Relaxed surfaces of CaNdNi4P4 (P4/mmm)

Miller indices refer to the conventional cell with roughly a = 3.9 Å, c = 9.5 Å. A slab's termination, or an adsorbate's site, needn't be the most stable one. Unless it was free, the lattice is the bulk crystal's, which may come from another functional.

A (103) slab (3 Ca, 3 Nd, 12 Ni and 12 P atoms), relaxed in RPBE:
30
Lattice="3.9685 0 0 0 15.2719 0 0 0 21.7882" pbc="T T F"
P 1.984 14.338 8.014
Ni 1.984 1.308 8.054
Ni 0 8.953 8.139
P 0 6.689 8.218
Ca 0 12.155 8.247
P 0 2.229 8.318
Nd 1.984 4.498 8.453
P 1.984 9.847 8.576
Ni 0 15.162 8.837
Ni 1.984 7.55 8.986
Ni 1.984 13.651 10.199
Ni 0 6.075 10.435
P 1.984 11.376 10.498
P 0 3.779 10.72
Nd 1.984 1.449 10.894
Ca 0 9.085 10.894
P 0 14.39 11.069
P 1.984 6.793 11.29
Ni 0 12.094 11.353
Ni 1.984 4.518 11.589
Ni 1.984 10.619 12.802
Ni 0 3.007 12.951
P 1.984 8.322 13.212
Nd 1.984 13.671 13.335
P 0 0.668 13.47
Ca 0 6.014 13.541
Ni 0 9.216 13.649
P 0 11.48 13.57
Ni 1.984 1.589 13.734
P 1.984 3.831 13.774

A (103) slab with H added as an adsorbate (6 Ca, 1 H, 6 Nd, 24 Ni and 24 P atoms), relaxed in RPBE with the first 32 atoms held:
61
Lattice="7.937 0 0 0 15.2719 0 0 0 21.7882" pbc="T T F"
Ni 1.984 1.308 6.804
Ni 5.953 1.308 6.804
P 1.984 14.338 6.764
P 5.953 14.338 6.764
Ni 0 8.953 6.889
Ni 3.968 8.953 6.889
P 0 6.689 6.968
P 3.968 6.689 6.968
Ca 0 12.155 6.997
Ca 3.968 12.155 6.997
P 0 2.229 7.068
P 3.968 2.229 7.068
Nd 1.984 4.498 7.203
Nd 5.953 4.498 7.203
P 1.984 9.847 7.326
P 5.953 9.847 7.326
Ni 0 15.162 7.587
Ni 3.968 15.162 7.587
Ni 1.984 7.55 7.736
Ni 5.953 7.55 7.736
Ni 1.984 13.651 8.949
Ni 5.953 13.651 8.949
Ni 0 6.075 9.185
Ni 3.968 6.075 9.185
P 1.984 11.376 9.248
P 5.953 11.376 9.248
P 0 3.779 9.47
P 3.968 3.779 9.47
Nd 1.984 1.449 9.644
Nd 5.953 1.449 9.644
Ca 0 9.085 9.644
Ca 3.968 9.085 9.644
P 0 14.385 9.8
P 3.968 14.382 9.834
P 1.985 6.797 10.038
P 5.952 6.797 10.038
Ni 0 12.084 10.113
Ni 3.968 12.092 10.107
Ni 1.996 4.522 10.344
Ni 5.941 4.522 10.344
Ni 1.987 10.643 11.547
Ni 5.95 10.643 11.547
Ni 3.968 3.031 11.683
Ni 0 3.034 11.762
P 3.968 0.674 12.017
P 1.988 8.339 11.972
P 5.949 8.339 11.972
Nd 1.949 13.7 12.079
Nd 5.987 13.7 12.079
Ca 0 6.047 12.282
Ca 3.968 6.04 12.294
P 0 11.49 12.325
P 3.968 11.517 12.332
Ni 0 9.237 12.398
Ni 3.968 9.25 12.4
Ni 2.013 1.616 12.493
Ni 5.924 1.616 12.493
P 1.982 3.854 12.528
P 5.955 3.854 12.528
P 0 0.74 12.905
H 0 0.969 14.336

A (103) slab with H added as an adsorbate (6 Ca, 1 H, 6 Nd, 24 Ni and 24 P atoms), relaxed in RPBE with the first 32 atoms held:
61
Lattice="7.937 0 0 0 15.2719 0 0 0 21.7882" pbc="T T F"
Ni 1.984 1.308 6.804
Ni 5.953 1.308 6.804
P 1.984 14.338 6.764
P 5.953 14.338 6.764
Ni 0 8.953 6.889
Ni 3.968 8.953 6.889
P 0 6.689 6.968
P 3.968 6.689 6.968
Ca 0 12.155 6.997
Ca 3.968 12.155 6.997
P 0 2.229 7.068
P 3.968 2.229 7.068
Nd 1.984 4.498 7.203
Nd 5.953 4.498 7.203
P 1.984 9.847 7.326
P 5.953 9.847 7.326
Ni 0 15.162 7.587
Ni 3.968 15.162 7.587
Ni 1.984 7.55 7.736
Ni 5.953 7.55 7.736
Ni 1.984 13.651 8.949
Ni 5.953 13.651 8.949
Ni 0 6.075 9.185
Ni 3.968 6.075 9.185
P 1.984 11.376 9.248
P 5.953 11.376 9.248
P 0 3.779 9.47
P 3.968 3.779 9.47
Nd 1.984 1.449 9.644
Nd 5.953 1.449 9.644
Ca 0 9.085 9.644
Ca 3.968 9.085 9.644
P 0 14.407 9.807
P 3.968 14.39 9.8
P 1.986 6.79 10.046
P 5.951 6.79 10.046
Ni 0 12.121 10.124
Ni 3.968 12.087 10.117
Ni 1.983 4.516 10.335
Ni 5.954 4.516 10.335
Ni 1.996 10.601 11.571
Ni 5.941 10.601 11.571
Ni 0 3.003 11.704
Ni 3.968 3.001 11.705
P 1.993 8.295 11.968
P 5.944 8.295 11.968
Nd 2.014 13.688 12.059
Nd 5.923 13.688 12.059
P 0 0.667 12.23
P 0 11.375 12.25
P 3.968 0.667 12.259
Ca 0 6.003 12.29
Ca 3.968 6.006 12.289
P 3.968 11.48 12.348
Ni 0 9.156 12.421
Ni 3.968 9.205 12.408
Ni 1.982 1.583 12.496
Ni 5.955 1.583 12.496
P 1.986 3.823 12.519
P 5.951 3.823 12.519
H 0 12.437 13.328

A (103) slab with H added as an adsorbate (6 Ca, 1 H, 6 Nd, 24 Ni and 24 P atoms), relaxed in RPBE with the first 32 atoms held:
61
Lattice="7.937 0 0 0 15.2719 0 0 0 21.7882" pbc="T T F"
Ni 1.984 1.308 6.804
Ni 5.953 1.308 6.804
P 1.984 14.338 6.764
P 5.953 14.338 6.764
Ni 0 8.953 6.889
Ni 3.968 8.953 6.889
P 0 6.689 6.968
P 3.968 6.689 6.968
Ca 0 12.155 6.997
Ca 3.968 12.155 6.997
P 0 2.229 7.068
P 3.968 2.229 7.068
Nd 1.984 4.498 7.203
Nd 5.953 4.498 7.203
P 1.984 9.847 7.326
P 5.953 9.847 7.326
Ni 0 15.162 7.587
Ni 3.968 15.162 7.587
Ni 1.984 7.55 7.736
Ni 5.953 7.55 7.736
Ni 1.984 13.651 8.949
Ni 5.953 13.651 8.949
Ni 0 6.075 9.185
Ni 3.968 6.075 9.185
P 1.984 11.376 9.248
P 5.953 11.376 9.248
P 0 3.779 9.47
P 3.968 3.779 9.47
Nd 1.984 1.449 9.644
Nd 5.953 1.449 9.644
Ca 0 9.085 9.644
Ca 3.968 9.085 9.644
P 3.97 14.394 9.836
P 7.935 14.394 9.836
P 1.984 6.791 10.041
P 5.953 6.778 10.048
Ni 0 12.098 10.109
Ni 3.969 12.098 10.109
Ni 1.984 4.52 10.319
Ni 5.953 4.492 10.345
Ni 1.984 10.583 11.554
Ni 5.953 10.589 11.57
Ni 3.984 2.941 11.667
Ni 7.921 2.941 11.667
P 0.013 0.632 11.957
P 3.956 0.632 11.957
P 1.984 8.283 11.96
P 5.953 8.288 11.96
Nd 1.984 13.609 12.069
Nd 5.953 13.654 12.143
Ca 3.973 5.957 12.285
Ca 7.933 5.957 12.285
P 3.97 11.445 12.32
P 7.936 11.445 12.32
Ni 1.984 1.523 12.431
Ni 0.001 9.177 12.401
Ni 3.968 9.177 12.401
P 5.953 3.71 12.517
P 1.984 3.764 12.484
Ni 5.953 1.414 12.678
H 5.953 0.271 13.737

A (103) slab (6 Ca, 6 Nd, 24 Ni and 24 P atoms), relaxed in RPBE with the first 32 atoms held:
60
Lattice="7.937 0 0 0 15.2719 0 0 0 21.7882" pbc="T T F"
Ni 1.984 1.308 6.804
Ni 5.953 1.308 6.804
P 1.984 14.338 6.764
P 5.953 14.338 6.764
Ni 0 8.953 6.889
Ni 3.968 8.953 6.889
P 0 6.689 6.968
P 3.968 6.689 6.968
Ca 0 12.155 6.997
Ca 3.968 12.155 6.997
P 0 2.229 7.068
P 3.968 2.229 7.068
Nd 1.984 4.498 7.203
Nd 5.953 4.498 7.203
P 1.984 9.847 7.326
P 5.953 9.847 7.326
Ni 0 15.162 7.587
Ni 3.968 15.162 7.587
Ni 1.984 7.55 7.736
Ni 5.953 7.55 7.736
Ni 1.984 13.651 8.949
Ni 5.953 13.651 8.949
Ni 0 6.075 9.185
Ni 3.968 6.075 9.185
P 1.984 11.376 9.248
P 5.953 11.376 9.248
P 0 3.779 9.47
P 3.968 3.779 9.47
Nd 1.984 1.449 9.644
Nd 5.953 1.449 9.644
Ca 0 9.085 9.644
Ca 3.968 9.085 9.644
P 0 14.389 9.82
P 3.968 14.39 9.821
P 1.985 6.794 10.039
P 5.952 6.794 10.039
Ni 0 12.093 10.104
Ni 3.968 12.092 10.104
Ni 1.987 4.52 10.337
Ni 5.95 4.52 10.337
Ni 1.983 10.623 11.552
Ni 5.953 10.623 11.552
Ni 0 3.01 11.701
Ni 3.968 3.01 11.699
P 1.983 8.325 11.963
P 5.954 8.325 11.963
Nd 1.984 13.668 12.081
Nd 5.953 13.668 12.081
P 0 0.669 12.206
P 3.968 0.669 12.195
Ca 0 6.02 12.291
Ca 3.968 6.02 12.293
P 0 11.486 12.326
P 3.968 11.484 12.325
Ni 0 9.225 12.403
Ni 3.968 9.221 12.397
Ni 1.985 1.588 12.48
Ni 5.952 1.588 12.48
P 1.983 3.832 12.518
P 5.953 3.832 12.518

A (103) slab with OH added as an adsorbate (6 Ca, 1 H, 6 Nd, 24 Ni, 1 O and 24 P atoms), relaxed in RPBE with the first 32 atoms held:
62
Lattice="7.937 0 0 0 15.2719 0 0 0 21.7882" pbc="T T F"
Ni 1.984 1.308 6.804
Ni 5.953 1.308 6.804
P 1.984 14.338 6.764
P 5.953 14.338 6.764
Ni 0 8.953 6.889
Ni 3.968 8.953 6.889
P 0 6.689 6.968
P 3.968 6.689 6.968
Ca 0 12.155 6.997
Ca 3.968 12.155 6.997
P 0 2.229 7.068
P 3.968 2.229 7.068
Nd 1.984 4.498 7.203
Nd 5.953 4.498 7.203
P 1.984 9.847 7.326
P 5.953 9.847 7.326
Ni 0 15.162 7.587
Ni 3.968 15.162 7.587
Ni 1.984 7.55 7.736
Ni 5.953 7.55 7.736
Ni 1.984 13.651 8.949
Ni 5.953 13.651 8.949
Ni 0 6.075 9.185
Ni 3.968 6.075 9.185
P 1.984 11.376 9.248
P 5.953 11.376 9.248
P 0 3.779 9.47
P 3.968 3.779 9.47
Nd 1.984 1.449 9.644
Nd 5.953 1.449 9.644
Ca 0 9.085 9.644
Ca 3.968 9.085 9.644
P 3.97 14.396 9.823
P 7.936 14.396 9.822
P 1.984 6.821 10.046
P 5.953 6.775 10.071
Ni 3.972 12.103 10.099
Ni 7.934 12.103 10.099
Ni 1.984 4.564 10.303
Ni 5.953 4.525 10.39
Ni 1.984 10.637 11.506
Ni 5.953 10.604 11.553
Ni 4.003 2.935 11.699
Ni 7.903 2.935 11.698
P 1.984 8.386 11.821
P 5.953 8.296 11.924
Nd 1.984 13.62 12.083
Nd 5.953 13.635 12.08
P 3.99 0.61 12.205
P 7.916 0.609 12.207
P 1.984 3.604 12.343
P 3.972 11.468 12.315
P 7.933 11.468 12.315
Ni 3.971 9.212 12.372
Ni 7.935 9.212 12.372
Ni 1.984 1.442 12.473
Ni 5.953 1.543 12.514
P 5.953 3.803 12.565
Ca 0.177 6.008 12.592
Ca 3.791 6.009 12.592
O 1.984 6.084 14.01
H 1.984 5.424 14.724

A (103) slab with OH added as an adsorbate (6 Ca, 1 H, 6 Nd, 24 Ni, 1 O and 24 P atoms), relaxed in RPBE with the first 32 atoms held:
62
Lattice="7.937 0 0 0 15.2719 0 0 0 21.7882" pbc="T T F"
Ni 1.984 1.308 6.804
Ni 5.953 1.308 6.804
P 1.984 14.338 6.764
P 5.953 14.338 6.764
Ni 0 8.953 6.889
Ni 3.968 8.953 6.889
P 0 6.689 6.968
P 3.968 6.689 6.968
Ca 0 12.155 6.997
Ca 3.968 12.155 6.997
P 0 2.229 7.068
P 3.968 2.229 7.068
Nd 1.984 4.498 7.203
Nd 5.953 4.498 7.203
P 1.984 9.847 7.326
P 5.953 9.847 7.326
Ni 0 15.162 7.587
Ni 3.968 15.162 7.587
Ni 1.984 7.55 7.736
Ni 5.953 7.55 7.736
Ni 1.984 13.651 8.949
Ni 5.953 13.651 8.949
Ni 0 6.075 9.185
Ni 3.968 6.075 9.185
P 1.984 11.376 9.248
P 5.953 11.376 9.248
P 0 3.779 9.47
P 3.968 3.779 9.47
Nd 1.984 1.449 9.644
Nd 5.953 1.449 9.644
Ca 0 9.085 9.644
Ca 3.968 9.085 9.644
P 0 14.39 9.879
P 3.968 14.378 9.885
P 1.987 6.781 10.038
P 5.95 6.781 10.038
Ni 0 12.108 10.068
Ni 3.968 12.104 10.139
Ni 1.983 4.51 10.333
Ni 5.954 4.51 10.333
Ni 2.019 10.559 11.519
Ni 5.918 10.559 11.519
Ni 0 3.044 11.677
Ni 3.968 2.972 11.681
P 0 0.774 11.838
P 2.005 8.265 11.956
P 5.932 8.265 11.956
P 3.968 0.589 12.131
P 0 11.275 12.166
Ca 0 5.978 12.296
Ca 3.968 5.978 12.295
Nd 1.851 13.609 12.3
Nd 6.086 13.609 12.3
Ni 1.98 1.559 12.441
Ni 5.957 1.559 12.441
Ni 0 9.093 12.386
Ni 3.968 9.18 12.418
P 3.968 11.458 12.355
P 2.001 3.807 12.519
P 5.936 3.807 12.519
O 0 13.809 13.896
H 0 14.653 14.378

A (103) slab with OH added as an adsorbate (6 Ca, 1 H, 6 Nd, 24 Ni, 1 O and 24 P atoms), relaxed in RPBE with the first 32 atoms held:
62
Lattice="7.937 0 0 0 15.2719 0 0 0 21.7882" pbc="T T F"
Ni 1.984 1.308 6.804
Ni 5.953 1.308 6.804
P 1.984 14.338 6.764
P 5.953 14.338 6.764
Ni 0 8.953 6.889
Ni 3.968 8.953 6.889
P 0 6.689 6.968
P 3.968 6.689 6.968
Ca 0 12.155 6.997
Ca 3.968 12.155 6.997
P 0 2.229 7.068
P 3.968 2.229 7.068
Nd 1.984 4.498 7.203
Nd 5.953 4.498 7.203
P 1.984 9.847 7.326
P 5.953 9.847 7.326
Ni 0 15.162 7.587
Ni 3.968 15.162 7.587
Ni 1.984 7.55 7.736
Ni 5.953 7.55 7.736
Ni 1.984 13.651 8.949
Ni 5.953 13.651 8.949
Ni 0 6.075 9.185
Ni 3.968 6.075 9.185
P 1.984 11.376 9.248
P 5.953 11.376 9.248
P 0 3.779 9.47
P 3.968 3.779 9.47
Nd 1.984 1.449 9.644
Nd 5.953 1.449 9.644
Ca 0 9.085 9.644
Ca 3.968 9.085 9.644
P 0.002 14.383 9.852
P 3.967 14.383 9.851
P 1.984 6.787 10.043
P 5.953 6.791 10.042
Ni 0.005 12.104 10.103
Ni 3.963 12.103 10.103
Ni 1.984 4.511 10.334
Ni 5.953 4.519 10.333
Ni 1.984 10.614 11.543
Ni 5.953 10.588 11.524
Ni 0 3.005 11.686
Ni 3.968 3.005 11.686
P 1.984 8.302 11.943
P 3.976 0.654 12.038
P 7.928 0.655 12.038
P 5.953 8.296 11.954
Nd 5.953 13.631 12.092
Ca 0.002 6 12.293
Ca 3.966 6 12.293
P 3.982 11.439 12.292
P 7.922 11.439 12.293
Ni 1.984 1.572 12.427
Ni 0.003 9.19 12.393
Ni 3.965 9.19 12.393
Ni 5.952 1.573 12.457
P 1.984 3.815 12.518
P 5.952 3.812 12.513
Nd 1.983 13.637 12.627
O 1.977 13.77 14.749
H 1.965 13.818 15.711

A (103) slab with N added as an adsorbate (6 Ca, 1 N, 6 Nd, 24 Ni and 24 P atoms), relaxed in RPBE with the first 32 atoms held:
61
Lattice="7.937 0 0 0 15.2719 0 0 0 21.7882" pbc="T T F"
Ni 1.984 1.308 6.804
Ni 5.953 1.308 6.804
P 1.984 14.338 6.764
P 5.953 14.338 6.764
Ni 0 8.953 6.889
Ni 3.968 8.953 6.889
P 0 6.689 6.968
P 3.968 6.689 6.968
Ca 0 12.155 6.997
Ca 3.968 12.155 6.997
P 0 2.229 7.068
P 3.968 2.229 7.068
Nd 1.984 4.498 7.203
Nd 5.953 4.498 7.203
P 1.984 9.847 7.326
P 5.953 9.847 7.326
Ni 0 15.162 7.587
Ni 3.968 15.162 7.587
Ni 1.984 7.55 7.736
Ni 5.953 7.55 7.736
Ni 1.984 13.651 8.949
Ni 5.953 13.651 8.949
Ni 0 6.075 9.185
Ni 3.968 6.075 9.185
P 1.984 11.376 9.248
P 5.953 11.376 9.248
P 0 3.779 9.47
P 3.968 3.779 9.47
Nd 1.984 1.449 9.644
Nd 5.953 1.449 9.644
Ca 0 9.085 9.644
Ca 3.968 9.085 9.644
P 3.968 14.383 9.797
P 0 14.392 9.85
P 1.987 6.797 10.047
P 5.95 6.797 10.047
Ni 0 12.064 10.12
Ni 3.968 12.113 10.128
Ni 1.982 4.522 10.331
Ni 5.955 4.522 10.331
Ni 1.986 10.631 11.491
Ni 5.951 10.631 11.491
Ni 3.968 3.035 11.704
Ni 0 3.054 11.698
P 1.999 8.321 11.957
P 5.938 8.321 11.957
P 0 0.768 12.089
Nd 1.924 13.686 12.216
Nd 6.013 13.686 12.216
P 3.968 0.704 12.251
Ca 0 6.044 12.288
Ca 3.968 6.049 12.285
P 0 11.377 12.305
P 3.968 11.515 12.347
Ni 0 9.192 12.402
Ni 3.968 9.258 12.4
Ni 1.985 1.629 12.489
Ni 5.952 1.629 12.489
P 1.991 3.862 12.52
P 5.946 3.862 12.52
N 0 12.676 13.291

A (103) slab with N added as an adsorbate (6 Ca, 1 N, 6 Nd, 24 Ni and 24 P atoms), relaxed in RPBE with the first 32 atoms held:
61
Lattice="7.937 0 0 0 15.2719 0 0 0 21.7882" pbc="T T F"
Ni 1.984 1.308 6.804
Ni 5.953 1.308 6.804
P 1.984 14.338 6.764
P 5.953 14.338 6.764
Ni 0 8.953 6.889
Ni 3.968 8.953 6.889
P 0 6.689 6.968
P 3.968 6.689 6.968
Ca 0 12.155 6.997
Ca 3.968 12.155 6.997
P 0 2.229 7.068
P 3.968 2.229 7.068
Nd 1.984 4.498 7.203
Nd 5.953 4.498 7.203
P 1.984 9.847 7.326
P 5.953 9.847 7.326
Ni 0 15.162 7.587
Ni 3.968 15.162 7.587
Ni 1.984 7.55 7.736
Ni 5.953 7.55 7.736
Ni 1.984 13.651 8.949
Ni 5.953 13.651 8.949
Ni 0 6.075 9.185
Ni 3.968 6.075 9.185
P 1.984 11.376 9.248
P 5.953 11.376 9.248
P 0 3.779 9.47
P 3.968 3.779 9.47
Nd 1.984 1.449 9.644
Nd 5.953 1.449 9.644
Ca 0 9.085 9.644
Ca 3.968 9.085 9.644
P 0.001 14.398 9.807
P 3.968 14.398 9.807
P 1.984 6.821 10.026
P 5.953 6.789 10.068
Ni 0.002 12.107 10.099
Ni 3.966 12.107 10.099
Ni 1.984 4.511 10.293
Ni 5.953 4.515 10.375
Ni 1.984 10.663 11.529
Ni 5.953 10.651 11.552
Ni 3.979 3 11.663
Ni 7.926 3 11.663
P 1.984 8.389 11.896
P 5.953 8.355 11.957
Nd 1.984 13.7 12.094
Nd 5.953 13.704 12.08
P 3.972 0.69 12.256
P 7.934 0.69 12.256
P 0 11.518 12.321
P 3.969 11.518 12.321
Ni 0.001 9.26 12.392
Ni 3.968 9.26 12.392
Ni 1.984 1.602 12.516
Ni 5.953 1.608 12.516
P 1.984 3.785 12.464
P 5.953 3.846 12.544
Ca 0.066 6.056 12.466
Ca 3.903 6.056 12.466
N 1.984 5.057 13.43

A (103) slab (4 Ca, 4 Nd, 16 Ni and 16 P atoms), relaxed in r2SCAN:
40
Lattice="3.912 0 0 0 15.0554 0 0 0 24.1566" pbc="T T F"
Ni 1.956 1.351 8.14
P 1.956 14.193 8.108
P 0 6.685 8.16
Ni 0 8.899 8.182
Ca 0 12.015 8.304
Nd 1.956 4.505 8.382
P 0 2.25 8.467
P 1.956 9.768 8.612
Ni 0 14.988 8.83
Ni 1.956 7.492 8.907
Ni 1.956 13.384 10.222
Ni 0 5.953 10.308
P 1.956 11.183 10.507
P 0 3.712 10.565
Nd 1.956 1.391 10.874
Ca 0 8.927 10.885
P 0 14.16 11.008
P 1.956 6.673 11.117
Ni 0 11.888 11.424
Ni 1.956 4.398 11.476
Ni 0 2.976 12.733
Ni 1.956 10.465 12.681
P 1.956 8.19 13.04
P 0 0.703 13.149
Ca 0 5.937 13.272
Nd 1.956 13.473 13.283
P 1.956 3.681 13.65
P 0 11.151 13.592
Ni 0 8.91 13.849
Ni 1.956 1.479 13.935
Ni 1.956 7.371 15.25
Ni 0 14.93 15.326
P 1.956 5.095 15.545
P 0 12.613 15.689
Nd 1.956 10.358 15.775
Ca 0 2.848 15.852
P 1.956 0.67 16.048
Ni 0 5.964 15.974
P 0 8.178 15.996
Ni 1.956 13.512 16.016

A (103) slab with C added as an adsorbate (1 C, 8 Ca, 8 Nd, 32 Ni and 32 P atoms), relaxed in r2SCAN with the first 40 atoms held:
81
Lattice="7.824 0 0 0 15.0554 0 0 0 24.1566" pbc="T T F"
Ni 1.956 1.351 6.89
Ni 5.868 1.351 6.89
P 0 6.685 6.91
P 3.912 6.685 6.91
Ni 0 8.899 6.932
Ni 3.912 8.899 6.932
P 1.956 14.193 6.858
P 5.868 14.193 6.858
Nd 1.956 4.505 7.132
Nd 5.868 4.505 7.132
Ca 0 12.015 7.054
Ca 3.912 12.015 7.054
P 0 2.25 7.217
P 3.912 2.25 7.217
P 1.956 9.768 7.362
P 5.868 9.768 7.362
Ni 0 14.988 7.58
Ni 3.912 14.988 7.58
Ni 1.956 7.492 7.657
Ni 5.868 7.492 7.657
Ni 1.956 13.384 8.972
Ni 5.868 13.384 8.972
Ni 0 5.953 9.058
Ni 3.912 5.953 9.058
P 0 3.712 9.315
P 3.912 3.712 9.315
P 1.956 11.183 9.257
P 5.868 11.183 9.257
Nd 1.956 1.391 9.624
Nd 5.868 1.391 9.624
Ca 0 8.927 9.635
Ca 3.912 8.927 9.635
P 0 14.16 9.758
P 3.912 14.16 9.758
P 1.956 6.673 9.867
P 5.868 6.673 9.867
Ni 1.956 4.398 10.226
Ni 5.868 4.398 10.226
Ni 0 11.888 10.174
Ni 3.912 11.888 10.174
Ni 1.948 10.46 11.446
Ni 5.876 10.46 11.446
Ni 0 2.977 11.471
Ni 3.912 2.976 11.475
P 1.961 8.199 11.775
P 5.863 8.199 11.775
P 0 0.71 11.87
P 3.912 0.721 11.902
Ca 0 5.917 11.993
Ca 3.912 5.929 12.006
Nd 1.96 13.465 12.026
Nd 5.864 13.465 12.026
P 3.912 11.142 12.348
P 1.961 3.677 12.398
P 5.863 3.677 12.398
P 0 11.143 12.375
Ni 0 8.84 12.643
Ni 3.912 8.918 12.626
Ni 1.946 1.472 12.689
Ni 5.878 1.472 12.689
Ni 1.965 7.373 13.9
Ni 5.859 7.373 13.9
Ni 0 14.981 14.045
Ni 3.912 14.959 14.069
P 1.973 5.097 14.273
P 5.851 5.097 14.273
P 0 12.69 14.35
P 3.912 12.644 14.453
Ca 0 2.874 14.62
Ca 3.912 2.868 14.606
Ni 0 5.936 14.689
Ni 3.912 5.993 14.727
P 3.912 8.184 14.75
Nd 1.91 10.397 14.67
Nd 5.914 10.397 14.67
P 1.956 0.704 14.804
P 5.868 0.704 14.804
P 0 8.08 14.802
Ni 1.952 13.558 14.758
Ni 5.872 13.558 14.758
C 0 9.384 15.841

A (103) slab with C added as an adsorbate (1 C, 8 Ca, 8 Nd, 32 Ni and 32 P atoms), relaxed in r2SCAN with the first 40 atoms held:
81
Lattice="7.824 0 0 0 15.0554 0 0 0 24.1566" pbc="T T F"
Ni 1.956 1.351 6.89
Ni 5.868 1.351 6.89
P 0 6.685 6.91
P 3.912 6.685 6.91
Ni 0 8.899 6.932
Ni 3.912 8.899 6.932
P 1.956 14.193 6.858
P 5.868 14.193 6.858
Nd 1.956 4.505 7.132
Nd 5.868 4.505 7.132
Ca 0 12.015 7.054
Ca 3.912 12.015 7.054
P 0 2.25 7.217
P 3.912 2.25 7.217
P 1.956 9.768 7.362
P 5.868 9.768 7.362
Ni 0 14.988 7.58
Ni 3.912 14.988 7.58
Ni 1.956 7.492 7.657
Ni 5.868 7.492 7.657
Ni 1.956 13.384 8.972
Ni 5.868 13.384 8.972
Ni 0 5.953 9.058
Ni 3.912 5.953 9.058
P 0 3.712 9.315
P 3.912 3.712 9.315
P 1.956 11.183 9.257
P 5.868 11.183 9.257
Nd 1.956 1.391 9.624
Nd 5.868 1.391 9.624
Ca 0 8.927 9.635
Ca 3.912 8.927 9.635
P 0 14.16 9.758
P 3.912 14.16 9.758
P 1.956 6.673 9.867
P 5.868 6.673 9.867
Ni 1.956 4.398 10.226
Ni 5.868 4.398 10.226
Ni 0 11.888 10.174
Ni 3.912 11.888 10.174
Ni 5.862 10.446 11.395
Ni 1.983 10.46 11.408
Ni 3.904 2.992 11.488
Ni 7.819 2.966 11.498
P 5.898 8.188 11.75
P 1.991 8.205 11.779
P 3.935 0.731 11.931
P 0.026 0.682 11.984
Ca 0.021 5.949 12.01
Ca 3.918 5.951 12.014
Nd 1.921 13.46 12.085
Nd 5.848 13.486 12.1
P 0.004 11.166 12.317
P 3.935 11.16 12.34
P 1.955 3.703 12.396
P 5.866 3.738 12.395
Ni 5.922 1.559 12.64
Ni 0.028 8.92 12.581
Ni 3.979 8.92 12.608
Ni 2.006 1.506 12.69
Ni 2.013 7.401 13.967
Ni 5.909 7.431 13.959
Ni 3.677 14.935 14.08
Ni 7.639 15.022 14.247
P 1.974 5.141 14.298
P 5.882 5.153 14.286
P 3.793 12.649 14.416
Nd 2.002 10.354 14.546
Ca 3.839 2.922 14.605
Ca 7.791 2.92 14.599
Nd 6.063 10.563 14.594
P 5.654 0.819 14.727
Ni 0.019 6.009 14.706
Ni 3.938 6.022 14.723
P 0.035 8.203 14.709
P 1.816 0.711 14.812
P 4.002 8.224 14.75
Ni 1.726 13.463 14.974
Ni 5.549 13.733 14.995
C 0.495 12.032 15.3
P 7.41 13.321 15.889

A (103) slab with O added as an adsorbate (8 Ca, 8 Nd, 32 Ni, 1 O and 32 P atoms), relaxed in r2SCAN with the first 40 atoms held:
81
Lattice="7.824 0 0 0 15.0554 0 0 0 24.1566" pbc="T T F"
Ni 1.956 1.351 6.89
Ni 5.868 1.351 6.89
P 0 6.685 6.91
P 3.912 6.685 6.91
Ni 0 8.899 6.932
Ni 3.912 8.899 6.932
P 1.956 14.193 6.858
P 5.868 14.193 6.858
Nd 1.956 4.505 7.132
Nd 5.868 4.505 7.132
Ca 0 12.015 7.054
Ca 3.912 12.015 7.054
P 0 2.25 7.217
P 3.912 2.25 7.217
P 1.956 9.768 7.362
P 5.868 9.768 7.362
Ni 0 14.988 7.58
Ni 3.912 14.988 7.58
Ni 1.956 7.492 7.657
Ni 5.868 7.492 7.657
Ni 1.956 13.384 8.972
Ni 5.868 13.384 8.972
Ni 0 5.953 9.058
Ni 3.912 5.953 9.058
P 0 3.712 9.315
P 3.912 3.712 9.315
P 1.956 11.183 9.257
P 5.868 11.183 9.257
Nd 1.956 1.391 9.624
Nd 5.868 1.391 9.624
Ca 0 8.927 9.635
Ca 3.912 8.927 9.635
P 0 14.16 9.758
P 3.912 14.16 9.758
P 1.956 6.673 9.867
P 5.868 6.673 9.867
Ni 1.956 4.398 10.226
Ni 5.868 4.398 10.226
Ni 0 11.888 10.174
Ni 3.912 11.888 10.174
Ni 1.964 10.48 11.433
Ni 5.861 10.48 11.433
Ni 0 2.985 11.475
Ni 3.912 2.979 11.483
P 1.963 8.198 11.769
P 5.862 8.198 11.77
P 0 0.713 11.881
P 3.912 0.713 11.906
Ca 0 5.921 12.005
Ca 3.912 5.938 12.011
Nd 1.953 13.473 12.025
Nd 5.871 13.473 12.025
P 1.959 3.68 12.397
P 5.865 3.68 12.397
P 0 11.129 12.374
P 3.913 11.161 12.351
Ni 3.912 8.941 12.626
Ni 1.952 1.48 12.688
Ni 5.872 1.48 12.688
Ni 0 8.858 12.651
Ni 1.943 7.396 13.957
Ni 5.882 7.396 13.956
Ni 0 14.966 14.062
Ni 3.912 14.951 14.071
P 1.969 5.108 14.281
P 5.855 5.108 14.281
P 3.912 12.603 14.437
P 0 12.673 14.381
Ca 0 2.867 14.61
Ca 3.912 2.867 14.608
Nd 1.91 10.389 14.609
Nd 5.914 10.388 14.607
Ni 0 5.947 14.739
Ni 3.912 6.017 14.705
P 0 8.082 14.722
Ni 5.862 13.536 14.749
P 1.957 0.692 14.805
P 5.867 0.692 14.805
P 3.912 8.226 14.772
Ni 1.962 13.536 14.75
O 0 9.321 15.757
